Relaxed point defects in Sc5Pt5Sn4Pd4Zn (R3m)

Each is one defect in a periodic cell, named by the atoms that it adds and removes. Nearby atoms may have rearranged, and its site needn't be the most stable one. Unless it was free, the lattice is the bulk crystal's, which may come from another functional.

One interstitial He atom (HePd4Pt5Sc5Sn4Zn), relaxed in r2SCAN with the lattice free:
20
Lattice="-2.3011 -3.9852 -0.0013 -6.9034 -3.9852 -0.0013 18.4089 10.6212 -18.6633" pbc="T T T"
He 11.535 6.58 -18.458
Zn 16.137 9.228 -17.776
Pt 13.836 7.9 -16.788
Sc 11.535 6.571 -16.179
Pd 9.234 5.243 -15.133
Sn 6.933 3.914 -14.034
Pt 11.535 6.571 -13.325
Sc 9.234 5.243 -12.262
Pd 6.933 3.914 -11.142
Sn 4.632 2.586 -10.375
Pt 2.331 1.257 -9.386
Sc 6.933 3.915 -8.399
Pd 4.632 2.587 -7.537
Sn 2.331 1.258 -6.528
Pt 0.03 -0.071 -5.527
Sc -2.272 -1.398 -4.624
Pd 2.331 1.258 -3.673
Sn 0.03 -0.069 -2.692
Pt -2.272 -1.396 -1.758
Sc -4.573 -2.726 -0.787
